Relaxed surfaces of Hg2Pd2O7 (Fd-3m)

Miller indices refer to the conventional cell with roughly a = 10.2 Å. A slab's termination, or an adsorbate's site, needn't be the most stable one. Unless it was free, the lattice is the bulk crystal's, which may come from another functional.

A (111) slab (16 Hg, 56 O and 16 Pd atoms, net moment 7.1 μB), relaxed in RPBE with the first 44 atoms held:
88
Lattice="7.3374 0 0 0 12.7088 0 0 0 26.2619" pbc="T T F"
O 4.007 2.314 10.688
O 6.999 2.314 10.688
O 5.503 4.904 10.688
O 0.339 8.668 10.688
O 3.33 8.668 10.688
O 1.834 11.259 10.688
Hg 1.834 1.059 11.161
Pd 5.503 1.059 11.161
Pd 0 4.236 11.161
Pd 3.669 4.236 11.161
Pd 1.834 7.413 11.161
Hg 5.503 7.413 11.161
Pd 0 10.591 11.161
Pd 3.669 10.591 11.161
O 1.834 3.568 11.633
O 0.339 6.159 11.633
O 3.33 6.159 11.633
O 5.503 9.923 11.633
O 4.007 12.513 11.633
O 6.999 12.513 11.633
O 5.503 1.45 13.131
O 4.007 4.041 13.131
O 6.999 4.041 13.131
O 1.834 7.804 13.131
O 0.339 10.395 13.131
O 3.33 10.395 13.131
O 1.834 1.059 13.407
O 5.503 7.413 13.407
Hg 0 0 14.156
Hg 3.669 0 14.156
Hg 1.834 3.177 14.156
Pd 5.503 3.177 14.156
Hg 0 6.354 14.156
Hg 3.669 6.354 14.156
Pd 1.834 9.532 14.156
Hg 5.503 9.532 14.156
O 1.834 5.295 14.905
O 5.503 11.65 14.905
O 4.007 2.314 15.182
O 6.999 2.314 15.182
O 5.503 4.904 15.182
O 0.339 8.668 15.182
O 3.33 8.668 15.182
O 1.834 11.259 15.182
O 1.834 3.668 7.044
O 0.383 6.086 7.111
O 3.286 6.086 7.111
O 1.834 9.534 7.237
O 5.503 3.243 7.287
Hg 1.834 11.582 7.678
Hg 0.075 2.324 7.794
Hg 3.593 2.324 7.794
Hg 5.503 5.316 7.973
Hg 0.125 8.336 8.022
Hg 3.544 8.336 8.022
O 1.834 0.911 8.087
Pd 1.834 5.297 8.195
O 5.503 7.452 8.585
Pd 5.503 11.668 8.837
O 5.503 0.764 9.11
O 3.961 10.727 9.13
O 7.045 10.727 9.13
O 0.333 4.444 9.202
O 3.335 4.444 9.202
O 1.834 7.019 9.206
O 5.503 9.153 16.742
O 3.966 6.497 16.784
O 7.04 6.497 16.784
O 0.291 0.15 16.977
O 3.378 0.15 16.977
Pd 3.721 2.14 17.131
Pd 7.285 2.14 17.131
O 1.834 2.825 17.083
Pd 5.503 5.23 17.111
Pd 1.834 11.552 17.123
Pd 3.669 8.455 17.185
Pd 7.337 8.455 17.185
Hg 1.834 5.291 17.33
Hg 5.503 11.628 17.33
O 5.503 1.483 17.646
O 4.047 4.022 17.654
O 6.959 4.022 17.654
O 1.834 7.769 17.67
O 0.355 10.363 17.66
O 3.313 10.363 17.66
O 5.503 7.41 19.235
O 4.347 8.157 19.163
O 6.66 8.157 19.163

A (111) slab (16 Hg, 56 O and 16 Pd atoms, net moment 5.7 μB), relaxed in RPBE with the first 47 atoms held:
88
Lattice="7.3374 0 0 0 12.7088 0 0 0 26.2619" pbc="T T F"
O 1.834 3.668 5.794
O 0.383 6.086 5.861
O 3.286 6.086 5.861
O 5.503 3.243 6.037
O 1.834 9.534 5.987
Hg 1.834 11.582 6.428
Hg 0.075 2.324 6.544
Hg 3.593 2.324 6.544
Hg 5.503 5.316 6.723
O 1.834 0.911 6.837
Hg 0.125 8.336 6.772
Hg 3.544 8.336 6.772
Pd 1.834 5.297 6.945
O 5.503 7.452 7.335
Pd 5.503 11.668 7.587
O 5.503 0.764 7.86
O 3.961 10.727 7.88
O 7.045 10.727 7.88
O 0.333 4.444 7.952
O 3.335 4.444 7.952
O 1.834 7.019 7.956
O 4.007 2.314 9.438
O 6.999 2.314 9.438
O 5.503 4.904 9.438
O 0.339 8.668 9.438
O 3.33 8.668 9.438
O 1.834 11.259 9.438
Hg 1.834 1.059 9.911
Pd 5.503 1.059 9.911
Pd 0 4.236 9.911
Pd 3.669 4.236 9.911
Pd 1.834 7.413 9.911
Hg 5.503 7.413 9.911
Pd 0 10.591 9.911
Pd 3.669 10.591 9.911
O 1.834 3.568 10.383
O 0.339 6.159 10.383
O 3.33 6.159 10.383
O 5.503 9.923 10.383
O 4.007 12.513 10.383
O 6.999 12.513 10.383
O 5.503 1.45 11.881
O 4.007 4.041 11.881
O 6.999 4.041 11.881
O 1.834 7.804 11.881
O 0.339 10.395 11.881
O 3.33 10.395 11.881
O 1.834 1.048 12.418
O 5.503 7.419 12.389
Hg 1.834 3.194 12.887
Pd 5.503 3.177 12.906
Hg 0.024 6.381 12.933
Hg 3.645 6.381 12.933
Pd 1.834 9.514 12.913
Hg 5.503 9.537 12.946
Hg 3.679 12.692 12.914
Hg 7.327 12.692 12.914
O 1.834 5.298 13.478
O 5.503 11.649 13.486
O 3.972 2.302 13.95
O 7.034 2.302 13.95
O 5.503 4.922 13.922
O 1.834 11.274 13.943
O 0.354 8.677 13.964
O 3.314 8.677 13.964
O 3.955 6.49 15.546
O 7.051 6.49 15.546
O 5.503 9.163 15.514
O 0.28 0.139 15.708
O 3.389 0.139 15.708
O 1.834 2.829 15.824
Pd 3.719 2.132 15.884
Pd 7.287 2.132 15.884
Pd 5.503 5.223 15.85
Pd 1.834 11.546 15.877
Pd 0.003 8.456 15.955
Pd 3.665 8.456 15.955
Hg 1.834 5.285 16.057
Hg 5.503 11.622 16.064
O 5.503 1.475 16.395
O 4.045 4.016 16.396
O 6.961 4.016 16.396
O 1.834 7.766 16.441
O 0.355 10.368 16.431
O 3.313 10.368 16.431
O 4.345 8.152 17.925
O 6.661 8.152 17.925
O 5.503 7.404 17.994

A (111) slab (16 Hg, 56 O and 16 Pd atoms, net moment 6.9 μB), relaxed in RPBE with the first 47 atoms held:
88
Lattice="7.3374 0 0 0 12.7088 0 0 0 26.2619" pbc="T T F"
O 5.503 7.41 5.777
O 4.347 8.157 5.849
O 6.66 8.157 5.849
O 1.834 7.769 7.342
O 5.503 1.483 7.365
O 4.047 4.022 7.358
O 6.959 4.022 7.358
O 0.355 10.363 7.352
O 3.313 10.363 7.352
Hg 1.834 5.291 7.682
Hg 5.503 11.628 7.682
Pd 3.669 8.455 7.827
Pd 7.337 8.455 7.827
Pd 3.721 2.14 7.881
Pd 7.285 2.14 7.881
O 1.834 2.825 7.929
Pd 5.503 5.23 7.901
Pd 1.834 11.552 7.889
O 0.291 0.15 8.035
O 3.378 0.15 8.035
O 3.966 6.497 8.228
O 7.04 6.497 8.228
O 5.503 9.153 8.27
O 4.007 2.314 9.83
O 6.999 2.314 9.83
O 5.503 4.904 9.83
O 0.339 8.668 9.83
O 3.33 8.668 9.83
O 1.834 11.259 9.83
O 1.834 5.295 10.107
O 5.503 11.65 10.107
Hg 0 0 10.856
Hg 3.669 0 10.856
Hg 1.834 3.177 10.856
Pd 5.503 3.177 10.856
Hg 0 6.354 10.856
Hg 3.669 6.354 10.856
Pd 1.834 9.532 10.856
Hg 5.503 9.532 10.856
O 1.834 1.059 11.604
O 5.503 7.413 11.604
O 5.503 1.45 11.881
O 4.007 4.041 11.881
O 6.999 4.041 11.881
O 1.834 7.804 11.881
O 0.339 10.395 11.881
O 3.33 10.395 11.881
O 0.323 6.172 13.401
O 3.346 6.172 13.401
O 5.503 9.875 13.423
O 1.834 3.55 13.45
O 3.959 12.548 13.471
O 7.047 12.548 13.471
Pd 1.834 7.411 13.844
Pd 0.035 10.56 13.829
Pd 3.634 10.56 13.829
Pd 5.503 1.122 13.854
Pd 3.67 4.249 13.859
Pd 7.337 4.249 13.859
Hg 1.834 1.045 14.022
Hg 5.503 7.413 13.987
O 3.982 2.327 14.34
O 7.024 2.327 14.34
O 5.503 4.946 14.304
O 0.329 8.644 14.313
O 3.34 8.644 14.313
O 1.834 11.252 14.312
O 0.322 4.476 15.815
O 3.347 4.476 15.815
O 1.834 7.035 15.814
O 5.503 0.776 15.908
O 3.961 10.713 15.864
O 7.045 10.713 15.864
Pd 5.503 11.668 16.117
O 5.503 7.473 16.572
O 1.834 0.916 16.845
Pd 1.834 5.307 16.815
Hg 0.133 8.352 17.062
Hg 3.536 8.352 17.062
Hg 0.072 2.35 17.203
Hg 3.596 2.35 17.203
Hg 5.503 5.345 17.163
Hg 1.834 11.599 17.311
O 5.503 3.259 17.765
O 1.834 9.563 17.81
O 0.395 6.082 17.927
O 3.274 6.082 17.927
O 1.834 3.66 17.956

A (111) slab with OH added as an adsorbate (1 H, 16 Hg, 57 O and 16 Pd atoms, net moment 5.6 μB), relaxed in RPBE with the first 47 atoms held:
90
Lattice="7.3374 0 0 0 12.7088 0 0 0 26.2619" pbc="T T F"
O 5.503 7.41 5.777
O 4.347 8.157 5.849
O 6.66 8.157 5.849
O 1.834 7.769 7.342
O 5.503 1.483 7.365
O 4.047 4.022 7.358
O 6.959 4.022 7.358
O 0.355 10.363 7.352
O 3.313 10.363 7.352
Hg 1.834 5.291 7.682
Hg 5.503 11.628 7.682
Pd 3.669 8.455 7.827
Pd 7.337 8.455 7.827
Pd 3.721 2.14 7.881
Pd 7.285 2.14 7.881
O 1.834 2.825 7.929
Pd 5.503 5.23 7.901
Pd 1.834 11.552 7.889
O 0.291 0.15 8.035
O 3.378 0.15 8.035
O 3.966 6.497 8.228
O 7.04 6.497 8.228
O 5.503 9.153 8.27
O 4.007 2.314 9.83
O 6.999 2.314 9.83
O 5.503 4.904 9.83
O 0.339 8.668 9.83
O 3.33 8.668 9.83
O 1.834 11.259 9.83
O 1.834 5.295 10.107
O 5.503 11.65 10.107
Hg 0 0 10.856
Hg 3.669 0 10.856
Hg 1.834 3.177 10.856
Pd 5.503 3.177 10.856
Hg 0 6.354 10.856
Hg 3.669 6.354 10.856
Pd 1.834 9.532 10.856
Hg 5.503 9.532 10.856
O 1.834 1.059 11.604
O 5.503 7.413 11.604
O 5.503 1.45 11.881
O 4.007 4.041 11.881
O 6.999 4.041 11.881
O 1.834 7.804 11.881
O 0.339 10.395 11.881
O 3.33 10.395 11.881
O 1.86 3.551 13.441
O 0.329 6.16 13.372
O 3.376 6.199 13.405
O 5.477 9.856 13.437
O 7.017 12.539 13.444
O 3.926 12.552 13.486
Pd 3.693 4.275 13.845
Pd 1.815 7.408 13.827
Pd 3.606 10.547 13.842
Pd 0.008 10.559 13.817
Pd 5.488 1.109 13.856
Pd 0.027 4.242 13.869
Hg 1.796 1.035 13.995
Hg 5.548 7.398 13.999
O 5.54 4.955 14.331
O 0.301 8.638 14.292
O 1.809 11.248 14.317
O 3.984 2.345 14.384
O 7.03 2.312 14.351
O 3.318 8.63 14.361
O 0.531 4.387 15.838
O 3.494 4.565 15.829
O 1.685 7.013 15.772
O 7.002 10.758 15.829
O 5.435 0.742 15.903
O 3.897 10.61 15.924
Pd 5.419 11.623 16.126
Pd 1.989 5.369 16.738
O 1.736 0.981 16.914
Hg 3.735 2.388 16.87
O 5.765 7.399 16.916
Hg 3.419 8.349 16.861
Hg 0.054 2.232 17.303
Hg 5.733 5.345 17.326
Hg 0.034 8.56 17.469
Hg 1.629 11.703 17.473
O 5.672 3.316 17.873
O 2.988 6.443 17.992
O 2.128 3.794 18.083
O 1.633 9.734 18.072
H 2.573 4.187 18.858
O 0.193 6.426 21.048
O 1.105 5.781 21.548

A (111) slab with OH added as an adsorbate (1 H, 16 Hg, 57 O and 16 Pd atoms, net moment 4.8 μB), relaxed in RPBE with the first 47 atoms held:
90
Lattice="7.3374 0 0 0 12.7088 0 0 0 26.2619" pbc="T T F"
O 1.834 3.668 5.794
O 0.383 6.086 5.861
O 3.286 6.086 5.861
O 5.503 3.243 6.037
O 1.834 9.534 5.987
Hg 1.834 11.582 6.428
Hg 0.075 2.324 6.544
Hg 3.593 2.324 6.544
Hg 5.503 5.316 6.723
O 1.834 0.911 6.837
Hg 0.125 8.336 6.772
Hg 3.544 8.336 6.772
Pd 1.834 5.297 6.945
O 5.503 7.452 7.335
Pd 5.503 11.668 7.587
O 5.503 0.764 7.86
O 3.961 10.727 7.88
O 7.045 10.727 7.88
O 0.333 4.444 7.952
O 3.335 4.444 7.952
O 1.834 7.019 7.956
O 4.007 2.314 9.438
O 6.999 2.314 9.438
O 5.503 4.904 9.438
O 0.339 8.668 9.438
O 3.33 8.668 9.438
O 1.834 11.259 9.438
Hg 1.834 1.059 9.911
Pd 5.503 1.059 9.911
Pd 0 4.236 9.911
Pd 3.669 4.236 9.911
Pd 1.834 7.413 9.911
Hg 5.503 7.413 9.911
Pd 0 10.591 9.911
Pd 3.669 10.591 9.911
O 1.834 3.568 10.383
O 0.339 6.159 10.383
O 3.33 6.159 10.383
O 5.503 9.923 10.383
O 4.007 12.513 10.383
O 6.999 12.513 10.383
O 5.503 1.45 11.881
O 4.007 4.041 11.881
O 6.999 4.041 11.881
O 1.834 7.804 11.881
O 0.339 10.395 11.881
O 3.33 10.395 11.881
O 1.82 1.057 12.408
O 5.501 7.429 12.39
Hg 1.825 3.194 12.884
Pd 5.5 3.176 12.906
Hg 0.028 6.381 12.909
Hg 3.646 6.382 12.923
Pd 1.837 9.514 12.923
Hg 3.672 12.687 12.903
Hg 7.322 12.691 12.903
Hg 5.514 9.537 12.955
O 1.841 5.295 13.46
O 5.511 11.637 13.517
O 3.959 2.313 13.94
O 5.493 4.911 13.915
O 7.025 2.291 13.962
O 0.369 8.682 13.982
O 3.321 8.691 13.968
O 1.781 11.271 13.972
O 7.072 6.448 15.446
O 3.96 6.496 15.488
O 5.54 9.127 15.522
O 3.372 0.188 15.632
O 0.286 0.136 15.839
O 1.819 2.871 15.826
Pd 5.495 5.23 15.842
Pd 7.271 2.143 15.901
Pd 3.7 2.179 15.874
Pd 3.696 8.442 15.942
Pd 1.894 11.614 15.907
Pd 7.336 8.331 15.965
Hg 5.421 11.695 16.037
Hg 1.857 5.299 16.074
O 5.478 1.49 16.393
O 4.037 4.041 16.417
O 6.942 4.023 16.407
O 3.384 10.39 16.44
O 1.85 7.722 16.521
O 0.461 10.293 16.631
O 5.462 7.215 17.929
O 6.678 7.888 17.885
O 4.354 8.055 17.886
O 0.83 10.346 18.026
H 1.544 9.665 18.074

A (111) slab with OH added as an adsorbate (1 H, 16 Hg, 57 O and 16 Pd atoms, net moment 4.4 μB), relaxed in RPBE with the first 47 atoms held:
90
Lattice="7.3374 0 0 0 12.7088 0 0 0 26.2619" pbc="T T F"
O 1.834 3.668 5.794
O 0.383 6.086 5.861
O 3.286 6.086 5.861
O 5.503 3.243 6.037
O 1.834 9.534 5.987
Hg 1.834 11.582 6.428
Hg 0.075 2.324 6.544
Hg 3.593 2.324 6.544
Hg 5.503 5.316 6.723
O 1.834 0.911 6.837
Hg 0.125 8.336 6.772
Hg 3.544 8.336 6.772
Pd 1.834 5.297 6.945
O 5.503 7.452 7.335
Pd 5.503 11.668 7.587
O 5.503 0.764 7.86
O 3.961 10.727 7.88
O 7.045 10.727 7.88
O 0.333 4.444 7.952
O 3.335 4.444 7.952
O 1.834 7.019 7.956
O 4.007 2.314 9.438
O 6.999 2.314 9.438
O 5.503 4.904 9.438
O 0.339 8.668 9.438
O 3.33 8.668 9.438
O 1.834 11.259 9.438
Hg 1.834 1.059 9.911
Pd 5.503 1.059 9.911
Pd 0 4.236 9.911
Pd 3.669 4.236 9.911
Pd 1.834 7.413 9.911
Hg 5.503 7.413 9.911
Pd 0 10.591 9.911
Pd 3.669 10.591 9.911
O 1.834 3.568 10.383
O 0.339 6.159 10.383
O 3.33 6.159 10.383
O 5.503 9.923 10.383
O 4.007 12.513 10.383
O 6.999 12.513 10.383
O 5.503 1.45 11.881
O 4.007 4.041 11.881
O 6.999 4.041 11.881
O 1.834 7.804 11.881
O 0.339 10.395 11.881
O 3.33 10.395 11.881
O 1.835 1.035 12.405
O 5.506 7.423 12.388
Hg 1.834 3.197 12.849
Pd 5.503 3.18 12.907
Pd 1.834 9.512 12.92
Hg 5.509 9.533 12.913
Hg 3.678 12.688 12.909
Hg 7.328 12.69 12.908
Hg 0.03 6.392 12.956
Hg 3.639 6.387 12.951
O 1.83 5.299 13.546
O 5.503 11.636 13.455
O 3.964 2.314 13.945
O 7.042 2.313 13.945
O 5.506 4.936 13.924
O 1.83 11.268 13.933
O 0.385 8.651 13.99
O 3.302 8.662 13.98
O 5.507 9.162 15.408
O 0.262 0.124 15.644
O 3.395 0.126 15.639
O 3.939 6.511 15.589
O 7.053 6.512 15.613
Pd 3.722 2.1 15.878
Pd 7.276 2.101 15.878
Pd 5.5 5.229 15.855
Pd 1.829 11.546 15.865
O 1.831 2.718 15.965
Hg 1.829 5.062 16.03
Pd 3.723 8.491 15.961
Pd 7.263 8.484 15.995
Hg 5.501 11.647 16.043
O 5.499 1.454 16.382
O 4.049 3.998 16.382
O 6.954 3.999 16.382
O 0.302 10.41 16.435
O 3.361 10.413 16.416
O 1.833 8.159 16.864
O 1.865 6.963 17.685
O 4.273 8.194 17.939
O 6.574 8.274 17.953
H 2.757 7.122 18.11
O 5.499 7.459 18.06

A (111) slab with O2H added as an adsorbate (1 H, 16 Hg, 58 O and 16 Pd atoms, net moment 7.6 μB), relaxed in RPBE with the first 47 atoms held:
91
Lattice="7.3374 0 0 0 12.7088 0 0 0 26.2619" pbc="T T F"
O 5.503 7.41 5.777
O 4.347 8.157 5.849
O 6.66 8.157 5.849
O 1.834 7.769 7.342
O 5.503 1.483 7.365
O 4.047 4.022 7.358
O 6.959 4.022 7.358
O 0.355 10.363 7.352
O 3.313 10.363 7.352
Hg 1.834 5.291 7.682
Hg 5.503 11.628 7.682
Pd 3.669 8.455 7.827
Pd 7.337 8.455 7.827
Pd 3.721 2.14 7.881
Pd 7.285 2.14 7.881
O 1.834 2.825 7.929
Pd 5.503 5.23 7.901
Pd 1.834 11.552 7.889
O 0.291 0.15 8.035
O 3.378 0.15 8.035
O 3.966 6.497 8.228
O 7.04 6.497 8.228
O 5.503 9.153 8.27
O 4.007 2.314 9.83
O 6.999 2.314 9.83
O 5.503 4.904 9.83
O 0.339 8.668 9.83
O 3.33 8.668 9.83
O 1.834 11.259 9.83
O 1.834 5.295 10.107
O 5.503 11.65 10.107
Hg 0 0 10.856
Hg 3.669 0 10.856
Hg 1.834 3.177 10.856
Pd 5.503 3.177 10.856
Hg 0 6.354 10.856
Hg 3.669 6.354 10.856
Pd 1.834 9.532 10.856
Hg 5.503 9.532 10.856
O 1.834 1.059 11.604
O 5.503 7.413 11.604
O 5.503 1.45 11.881
O 4.007 4.041 11.881
O 6.999 4.041 11.881
O 1.834 7.804 11.881
O 0.339 10.395 11.881
O 3.33 10.395 11.881
O 1.823 3.546 13.447
O 0.316 6.17 13.405
O 3.333 6.164 13.409
O 5.502 9.883 13.421
O 3.959 12.545 13.466
O 7.049 12.557 13.467
Pd 3.657 4.24 13.849
Pd 1.827 7.406 13.85
Pd 0.037 10.574 13.824
Pd 3.63 10.558 13.832
Pd 5.498 1.123 13.85
Pd 7.326 4.252 13.873
Hg 1.832 1.053 14.015
Hg 5.512 7.424 13.979
O 3.97 2.318 14.321
O 7.015 2.333 14.347
O 5.493 4.938 14.315
O 3.332 8.64 14.324
O 0.337 8.657 14.301
O 1.836 11.261 14.311
O 3.337 4.417 15.798
O 1.808 7.001 15.826
O 7.047 10.769 15.844
O 5.482 0.782 15.899
O 0.316 4.487 15.858
O 3.956 10.693 15.872
Pd 5.481 11.677 16.109
O 5.581 7.469 16.467
Pd 1.893 5.266 16.823
O 1.84 0.915 16.899
Hg 5.495 5.306 17.02
Hg 3.513 8.291 16.999
Hg 0.093 8.427 17.057
Hg 0.089 2.336 17.234
Hg 3.617 2.306 17.24
Hg 1.813 11.593 17.341
O 5.515 3.232 17.75
O 1.792 9.56 17.813
O 3.357 6.069 17.898
O 1.879 3.662 17.988
O 0.474 6.079 18.074
H 0.759 5.838 18.974
O 6.119 5.142 21.418
O 4.901 5.26 21.42

A (111) slab with O2H added as an adsorbate (1 H, 16 Hg, 58 O and 16 Pd atoms, net moment 5.9 μB), relaxed in RPBE with the first 47 atoms held:
91
Lattice="7.3374 0 0 0 12.7088 0 0 0 26.2619" pbc="T T F"
O 5.503 7.41 5.777
O 4.347 8.157 5.849
O 6.66 8.157 5.849
O 1.834 7.769 7.342
O 5.503 1.483 7.365
O 4.047 4.022 7.358
O 6.959 4.022 7.358
O 0.355 10.363 7.352
O 3.313 10.363 7.352
Hg 1.834 5.291 7.682
Hg 5.503 11.628 7.682
Pd 3.669 8.455 7.827
Pd 7.337 8.455 7.827
Pd 3.721 2.14 7.881
Pd 7.285 2.14 7.881
O 1.834 2.825 7.929
Pd 5.503 5.23 7.901
Pd 1.834 11.552 7.889
O 0.291 0.15 8.035
O 3.378 0.15 8.035
O 3.966 6.497 8.228
O 7.04 6.497 8.228
O 5.503 9.153 8.27
O 4.007 2.314 9.83
O 6.999 2.314 9.83
O 5.503 4.904 9.83
O 0.339 8.668 9.83
O 3.33 8.668 9.83
O 1.834 11.259 9.83
O 1.834 5.295 10.107
O 5.503 11.65 10.107
Hg 0 0 10.856
Hg 3.669 0 10.856
Hg 1.834 3.177 10.856
Pd 5.503 3.177 10.856
Hg 0 6.354 10.856
Hg 3.669 6.354 10.856
Pd 1.834 9.532 10.856
Hg 5.503 9.532 10.856
O 1.834 1.059 11.604
O 5.503 7.413 11.604
O 5.503 1.45 11.881
O 4.007 4.041 11.881
O 6.999 4.041 11.881
O 1.834 7.804 11.881
O 0.339 10.395 11.881
O 3.33 10.395 11.881
O 1.884 3.519 13.432
O 0.353 6.139 13.41
O 3.361 6.159 13.439
O 5.485 9.917 13.437
O 7.025 12.534 13.456
O 3.929 12.58 13.491
Pd 5.51 1.125 13.848
Pd 0.044 4.207 13.821
Pd 0.024 10.568 13.846
Pd 3.603 10.595 13.847
Pd 3.721 4.243 13.885
Pd 1.833 7.389 13.868
Hg 1.838 1.064 13.983
Hg 5.486 7.463 13.953
O 7.077 2.277 14.244
O 4.02 2.345 14.318
O 5.551 4.924 14.292
O 0.337 8.639 14.328
O 3.293 8.671 14.328
O 1.81 11.283 14.308
O 0.415 4.202 15.725
O 5.526 0.821 15.875
O 1.812 6.89 15.867
O 3.901 10.835 15.885
O 7.016 10.767 15.874
O 3.529 4.496 15.97
Pd 5.479 11.735 16.099
O 5.385 7.633 16.311
Pd 1.775 5.11 16.843
Hg 5.54 5.107 16.762
Hg 3.525 8.433 16.94
Hg 0.018 8.166 17.004
O 0.024 5.729 17.74
O 1.684 3.45 17.95
O 1.757 9.126 17.982
O 3.053 6.032 18.231
Hg 1.442 11.116 18.311
Hg 3.298 2.413 18.549
O 1.144 0.35 18.731
Hg 6.542 0.867 18.993
O 4.634 1.235 19.478
O 2.618 6.127 19.517
O 3.207 4.999 20.359
H 4.06 5.415 20.601

A (111) slab with O2H added as an adsorbate (1 H, 16 Hg, 58 O and 16 Pd atoms, net moment 6.4 μB), relaxed in RPBE with the first 47 atoms held:
91
Lattice="7.3374 0 0 0 12.7088 0 0 0 26.2619" pbc="T T F"
O 1.834 3.668 5.794
O 0.383 6.086 5.861
O 3.286 6.086 5.861
O 5.503 3.243 6.037
O 1.834 9.534 5.987
Hg 1.834 11.582 6.428
Hg 0.075 2.324 6.544
Hg 3.593 2.324 6.544
Hg 5.503 5.316 6.723
O 1.834 0.911 6.837
Hg 0.125 8.336 6.772
Hg 3.544 8.336 6.772
Pd 1.834 5.297 6.945
O 5.503 7.452 7.335
Pd 5.503 11.668 7.587
O 5.503 0.764 7.86
O 3.961 10.727 7.88
O 7.045 10.727 7.88
O 0.333 4.444 7.952
O 3.335 4.444 7.952
O 1.834 7.019 7.956
O 4.007 2.314 9.438
O 6.999 2.314 9.438
O 5.503 4.904 9.438
O 0.339 8.668 9.438
O 3.33 8.668 9.438
O 1.834 11.259 9.438
Hg 1.834 1.059 9.911
Pd 5.503 1.059 9.911
Pd 0 4.236 9.911
Pd 3.669 4.236 9.911
Pd 1.834 7.413 9.911
Hg 5.503 7.413 9.911
Pd 0 10.591 9.911
Pd 3.669 10.591 9.911
O 1.834 3.568 10.383
O 0.339 6.159 10.383
O 3.33 6.159 10.383
O 5.503 9.923 10.383
O 4.007 12.513 10.383
O 6.999 12.513 10.383
O 5.503 1.45 11.881
O 4.007 4.041 11.881
O 6.999 4.041 11.881
O 1.834 7.804 11.881
O 0.339 10.395 11.881
O 3.33 10.395 11.881
O 1.834 1.055 12.42
O 5.495 7.398 12.382
Hg 3.689 0.001 12.907
Hg 1.861 3.186 12.936
Pd 5.49 3.179 12.907
Hg 0.021 6.367 12.941
Hg 3.646 6.376 12.939
Pd 1.833 9.501 12.914
Hg 5.504 9.519 12.928
Hg 0.002 12.682 12.9
O 5.514 11.635 13.428
O 1.844 5.299 13.472
O 7.006 2.299 13.913
O 5.514 4.917 13.938
O 1.811 11.224 13.938
O 4.012 2.353 13.96
O 0.362 8.641 13.964
O 3.318 8.666 13.965
O 3.382 0.137 15.38
O 0.272 0.136 15.533
O 1.783 2.812 15.52
O 5.519 9.155 15.498
O 3.936 6.479 15.579
O 7.041 6.468 15.6
Pd 7.238 2.101 15.838
Pd 3.63 2.05 15.925
Pd 5.459 5.178 15.877
Pd 1.866 11.611 15.857
Pd 0.022 8.462 15.964
Pd 3.673 8.473 15.959
Hg 5.553 11.593 15.985
Hg 1.822 5.254 16.053
O 5.481 1.391 16.414
O 6.92 3.963 16.394
O 0.385 10.389 16.432
O 3.367 10.421 16.416
O 3.981 3.985 16.454
O 1.844 7.791 16.455
O 2.844 1.524 17.795
O 2.41 0.164 17.918
O 4.352 8.229 17.938
O 6.66 8.228 17.945
O 5.509 7.482 18.029
H 3.224 12.397 18.195

A (111) slab with O2H added as an adsorbate (1 H, 16 Hg, 58 O and 16 Pd atoms, net moment 6.3 μB), relaxed in RPBE with the first 47 atoms held:
91
Lattice="7.3374 0 0 0 12.7088 0 0 0 26.2619" pbc="T T F"
O 1.834 3.668 5.794
O 0.383 6.086 5.861
O 3.286 6.086 5.861
O 5.503 3.243 6.037
O 1.834 9.534 5.987
Hg 1.834 11.582 6.428
Hg 0.075 2.324 6.544
Hg 3.593 2.324 6.544
Hg 5.503 5.316 6.723
O 1.834 0.911 6.837
Hg 0.125 8.336 6.772
Hg 3.544 8.336 6.772
Pd 1.834 5.297 6.945
O 5.503 7.452 7.335
Pd 5.503 11.668 7.587
O 5.503 0.764 7.86
O 3.961 10.727 7.88
O 7.045 10.727 7.88
O 0.333 4.444 7.952
O 3.335 4.444 7.952
O 1.834 7.019 7.956
O 4.007 2.314 9.438
O 6.999 2.314 9.438
O 5.503 4.904 9.438
O 0.339 8.668 9.438
O 3.33 8.668 9.438
O 1.834 11.259 9.438
Hg 1.834 1.059 9.911
Pd 5.503 1.059 9.911
Pd 0 4.236 9.911
Pd 3.669 4.236 9.911
Pd 1.834 7.413 9.911
Hg 5.503 7.413 9.911
Pd 0 10.591 9.911
Pd 3.669 10.591 9.911
O 1.834 3.568 10.383
O 0.339 6.159 10.383
O 3.33 6.159 10.383
O 5.503 9.923 10.383
O 4.007 12.513 10.383
O 6.999 12.513 10.383
O 5.503 1.45 11.881
O 4.007 4.041 11.881
O 6.999 4.041 11.881
O 1.834 7.804 11.881
O 0.339 10.395 11.881
O 3.33 10.395 11.881
O 1.828 1.053 12.429
O 5.502 7.412 12.385
Hg 7.316 0.01 12.931
Hg 1.804 3.191 12.929
Pd 5.507 3.178 12.91
Hg 0.019 6.386 12.929
Hg 3.643 6.381 12.929
Pd 1.834 9.511 12.909
Hg 5.503 9.533 12.937
Hg 3.674 12.692 12.904
O 1.827 5.309 13.456
O 5.501 11.647 13.451
O 3.979 2.308 13.917
O 5.487 4.925 13.919
O 1.834 11.261 13.918
O 6.99 2.317 13.991
O 0.351 8.681 13.961
O 3.314 8.673 13.962
O 0.295 0.134 15.53
O 1.857 2.843 15.544
O 7.048 6.5 15.536
O 5.501 9.17 15.508
O 3.405 0.128 15.573
O 3.95 6.484 15.554
Pd 3.737 2.119 15.841
Pd 5.514 5.211 15.846
Pd 1.839 11.555 15.845
Pd 7.337 2.109 15.935
Hg 1.832 5.284 16.027
Pd 0.002 8.468 15.954
Pd 3.662 8.46 15.957
Hg 5.509 11.633 16.024
O 5.49 1.438 16.414
O 4.054 3.994 16.384
O 6.994 4.044 16.41
O 1.832 7.777 16.442
O 0.353 10.391 16.42
O 3.31 10.38 16.426
O 0.424 1.859 17.924
O 4.346 8.182 17.929
O 6.661 8.185 17.926
O 5.504 7.435 18.002
O 1.639 1.149 18.09
H 1.685 1.098 19.069
